Relaxed crystal structures

C5H10N2S2 (C2/c), relaxed in r2SCAN+D4:
{"group": "C2/c", "cell": {"a": 10.205, "b": 8.87, "c": 7.491, "beta": 93.06}, "sites": [["C", "4e", 0, 0.0909, 0.25], ["C", "8f", 0.0264, 0.2615, 0.497], ["C", "8f", 0.1752, 0.2648, 0.2001], ["H", "8f", 0.0242, 0.3308, 0.9085], ["H", "8f", 0.0727, 0.0201, 0.3223], ["H", "8f", 0.0887, 0.1781, 0.5671], ["H", "8f", 0.219, 0.3362, 0.1011], ["H", "8f", 0.2472, 0.1829, 0.2531], ["N", "8f", 0.0658, 0.182, 0.1201], ["S", "8f", 0.138, 0.3934, 0.3862]]}

C3H3S2I (P-1), relaxed in r2SCAN+D4:
{"group": "P-1", "cell": {"a": 7.849, "b": 5.733, "c": 7.302, "alpha": 104.72, "beta": 88.38, "gamma": 91.54}, "sites": [["S", "2i", 0.9473, 0.0445, 0.253], ["S", "2i", 0.7809, -0.1926, 0.3385], ["C", "2i", 0.7924, 0.1922, 0.1784], ["C", "2i", 0.6036, -0.0727, 0.2811], ["C", "2i", 0.6256, 0.1185, 0.199], ["H", "2i", 0.4819, 0.8437, 0.3058], ["H", "2i", 0.8323, 0.3353, 0.1131], ["H", "2i", 0.5187, 0.2076, 0.1567], ["I", "2i", 0.2092, 0.5038, 0.235]]}

C3H3S2I (P-1), relaxed in HSE06+D3:
{"group": "P-1", "cell": {"a": 8.391, "b": 5.177, "c": 7.084, "alpha": 102.16, "beta": 93.48, "gamma": 85.47}, "sites": [["S", "2i", 0.9166, -0.0367, 0.1971], ["S", "2i", 0.8449, 0.7318, 0.3708], ["C", "2i", 0.7334, 0.0906, 0.1475], ["C", "2i", 0.6504, 0.8239, 0.3437], ["C", "2i", 0.6076, 0.0034, 0.228], ["H", "2i", 0.567, 0.7336, 0.4168], ["H", "2i", 0.7235, 0.2305, 0.0516], ["H", "2i", 0.4845, 0.0745, 0.2055], ["I", "2i", 0.2494, 0.5428, 0.2714]]}

C3H3S2I (P-1), relaxed in r2SCAN+D4:
{"group": "P-1", "cell": {"a": 8.5, "b": 5.258, "c": 7.122, "alpha": 102.1, "beta": 92.09, "gamma": 85.1}, "sites": [["S", "2i", 0.9168, 0.9558, 0.1971], ["S", "2i", 0.8431, 0.7282, 0.375], ["C", "2i", 0.7353, 0.079, 0.1468], ["C", "2i", 0.6506, 0.8187, 0.3457], ["C", "2i", 0.6103, -0.0072, 0.228], ["H", "2i", 0.5665, 0.7321, 0.4189], ["H", "2i", 0.7257, 0.2162, 0.0509], ["H", "2i", 0.4886, 0.0606, 0.2045], ["I", "2i", 0.2531, 0.5431, 0.2757]]}

C2N4S2 (C2/m), relaxed in r2SCAN+D4:
{"group": "C2/m", "cell": {"a": 7.491, "b": 10.298, "c": 3.752, "beta": 118.78}, "sites": [["C", "4i", 0.0965, 0, 0.1846], ["N", "8j", 0.1685, 0.119, 0.3236], ["S", "4g", 0, 0.2176, 0]]}

C4O2S4 (P21/c), relaxed in r2SCAN+D4:
{"group": "P2_1/c", "cell": {"a": 4.04, "b": 6.737, "c": 12.165, "beta": 88.75}, "sites": [["C", "4e", 0.0248, 0.0644, 0.0423], ["C", "4e", 0.2067, 0.2462, 0.0216], ["O", "4e", 0.2763, 0.3744, 0.0875], ["S", "4e", 0.3293, 0.2596, 0.8787], ["S", "4e", 0.1247, -0.0044, 0.8284]]}

C6N4S6 (P-1), relaxed in r2SCAN+D4:
{"group": "P-1", "cell": {"a": 11.945, "b": 6.327, "c": 3.86, "alpha": 85.66, "beta": 62.36, "gamma": 88.06}, "sites": [["C", "2i", 0.0539, 0.9677, 0.0044], ["S", "2i", 0.1725, 0.149, -0.0607], ["S", "2i", 0.08, 0.6978, 0.0896], ["C", "2i", 0.2711, 0.9538, -0.0138], ["C", "2i", 0.228, 0.7392, 0.051], ["N", "2i", 0.3818, 0.9744, -0.0277], ["N", "2i", 0.3067, 0.5996, 0.0822], ["S", "2i", 0.4296, 0.7331, 0.0346]]}

C4O2S4 (P21/c), relaxed in r2SCAN+D4:
{"group": "P2_1/c", "cell": {"a": 3.893, "b": 8.834, "c": 10.754, "beta": 73.48}, "sites": [["C", "4e", 0.9433, 0.9691, 0.0602], ["C", "4e", 0.23, 0.2253, 0.0922], ["O", "4e", 0.3529, 0.3318, 0.1355], ["S", "4e", 0.0112, 0.0707, 0.1887], ["S", "4e", 0.2563, 0.2076, 0.9248]]}

C4O2S4 (P21/c), relaxed in r2SCAN+D4:
{"group": "P2_1/c", "cell": {"a": 8.458, "b": 3.901, "c": 11.825, "beta": 116.78}, "sites": [["C", "4e", 0.0045, 0.0725, 0.0535], ["C", "4e", 0.3289, 0.0709, 0.0842], ["O", "4e", 0.4862, 0.1062, 0.1249], ["S", "4e", 0.2096, 0.201, 0.1685], ["S", "4e", 0.1899, 0.8826, 0.9332]]}

C4O2S4 (P21/c), relaxed in HSE06+D3:
{"group": "P2_1/c", "cell": {"a": 3.996, "b": 6.835, "c": 12.068, "beta": 88.51}, "sites": [["C", "4e", 0.0251, 0.0615, 0.0431], ["C", "4e", 0.2069, 0.2423, 0.0226], ["O", "4e", 0.2787, 0.3658, 0.0896], ["S", "4e", 0.3238, 0.261, 0.8795], ["S", "4e", 0.1208, 1.0025, 0.8268]]}
